Relaxed crystal structures

LaRhGe (Pnma), relaxed in r2SCAN:
{"group": "Pnma", "cell": {"a": 7.372, "b": 4.62, "c": 7.294}, "sites": [["La", "4c", -0.03, 0.25, 0.1878], ["Rh", "4c", 0.1879, 0.25, 0.5875], ["Ge", "4c", 0.3255, 0.25, 0.911]]}
